Relaxed surfaces of NiPd7 (Fm-3m)

Miller indices refer to the conventional cell with roughly a = 7.8 Å. A slab's termination, or an adsorbate's site, needn't be the most stable one. Unless it was free, the lattice is the bulk crystal's, which may come from another functional.

A (111) slab (2 Ni and 14 Pd atoms, net moment 6.5 μB), relaxed in RPBE with the first 8 atoms held:
16
Lattice="5.5774 0 0 -2.7887 4.8301 0 0 0 21.1108" pbc="T T F"
Pd 1.378 0.795 5.913
Pd 4.2 0.795 5.913
Pd 0 3.22 5.853
Pd 2.789 3.239 5.913
Ni 0 0 8.167
Pd 2.789 0 8.167
Pd -1.394 2.415 8.167
Pd 1.394 2.415 8.167
Pd 0 1.6 10.411
Pd 2.789 1.61 10.443
Pd -1.403 4.03 10.411
Pd 1.403 4.03 10.411
Ni 0 3.22 12.523
Pd 1.394 0.805 12.728
Pd 4.184 0.805 12.728
Pd 2.789 3.221 12.728

A (111) slab with H added as an adsorbate (1 H, 2 Ni and 14 Pd atoms, net moment 4.8 μB), relaxed in RPBE with the first 8 atoms held:
17
Lattice="5.5774 0 0 -2.7887 4.8301 0 0 0 21.1108" pbc="T T F"
Pd 1.378 0.795 5.913
Pd 4.2 0.795 5.913
Pd 0 3.22 5.853
Pd 2.789 3.239 5.913
Ni 0 0 8.167
Pd 2.789 0 8.167
Pd -1.394 2.415 8.167
Pd 1.394 2.415 8.167
Pd 0 1.601 10.423
Pd -1.402 4.029 10.423
Pd 1.402 4.029 10.423
Pd 2.789 1.61 10.472
Ni 0 3.22 12.533
Pd 1.407 0.813 12.77
Pd 4.17 0.813 12.77
Pd 2.789 3.205 12.77
H 0 0 13.591

A (111) slab with H added as an adsorbate (1 H, 2 Ni and 14 Pd atoms, net moment 4.8 μB), relaxed in RPBE with the first 8 atoms held:
17
Lattice="5.5774 0 0 -2.7887 4.8301 0 0 0 21.1108" pbc="T T F"
Pd 1.378 0.795 5.913
Pd 4.2 0.795 5.913
Pd 0 3.22 5.853
Pd 2.789 3.239 5.913
Ni 0 0 8.167
Pd 2.789 0 8.167
Pd -1.394 2.415 8.167
Pd 1.394 2.415 8.167
Pd 0 1.6 10.427
Pd -1.403 4.03 10.427
Pd 1.403 4.03 10.427
Pd 2.789 1.61 10.457
Ni 0 3.22 12.511
Pd 1.382 0.798 12.781
Pd 4.195 0.798 12.781
Pd 2.789 3.234 12.781
H 2.789 1.61 13.608

A (111) slab with H added as an adsorbate (1 H, 2 Ni and 14 Pd atoms, net moment 4.6 μB), relaxed in RPBE with the first 8 atoms held:
17
Lattice="5.5774 0 0 -2.7887 4.8301 0 0 0 21.1108" pbc="T T F"
Pd 1.378 0.795 5.913
Pd 4.2 0.795 5.913
Pd 0 3.22 5.853
Pd 2.789 3.239 5.913
Ni 0 0 8.167
Pd 2.789 0 8.167
Pd -1.394 2.415 8.167
Pd 1.394 2.415 8.167
Pd 0 1.616 10.44
Pd -1.403 4.039 10.415
Pd 1.403 4.039 10.415
Pd 2.789 1.617 10.454
Ni 0 3.251 12.552
Pd 2.789 3.235 12.736
Pd 1.377 0.826 12.767
Pd 4.2 0.826 12.767
H 0 4.745 13.462

A (111) slab with OH added as an adsorbate (1 H, 2 Ni, 1 O and 14 Pd atoms, net moment 6.2 μB), relaxed in RPBE with the first 8 atoms held:
18
Lattice="5.5774 0 0 -2.7887 4.8301 0 0 0 21.1108" pbc="T T F"
Pd 1.378 0.795 5.913
Pd 4.2 0.795 5.913
Pd 0 3.22 5.853
Pd 2.789 3.239 5.913
Ni 0 0 8.167
Pd 2.789 0 8.167
Pd -1.394 2.415 8.167
Pd 1.394 2.415 8.167
Pd 2.789 1.641 10.433
Pd -1.399 4.073 10.402
Pd 1.4 4.072 10.402
Pd 0 1.653 10.499
Ni 0 3.175 12.645
Pd 2.79 3.278 12.663
Pd 1.35 0.9 12.761
Pd 4.225 0.896 12.762
O 0.008 4.515 14.04
H 0.047 4.328 14.991

A (111) slab with OH added as an adsorbate (1 H, 2 Ni, 1 O and 14 Pd atoms, net moment 6.3 μB), relaxed in RPBE with the first 8 atoms held:
18
Lattice="5.5774 0 0 -2.7887 4.8301 0 0 0 21.1108" pbc="T T F"
Pd 1.378 0.795 5.913
Pd 4.2 0.795 5.913
Pd 0 3.22 5.853
Pd 2.789 3.239 5.913
Ni 0 0 8.167
Pd 2.789 0 8.167
Pd -1.394 2.415 8.167
Pd 1.394 2.415 8.167
Pd 0 1.586 10.401
Pd 2.789 1.585 10.438
Pd -1.395 4.016 10.434
Pd 1.395 4.016 10.434
Ni 0 3.263 12.619
Pd 1.407 0.743 12.743
Pd 4.17 0.743 12.743
Pd 2.789 3.182 12.69
O 0 2.095 14.129
H 0 2.457 15.032
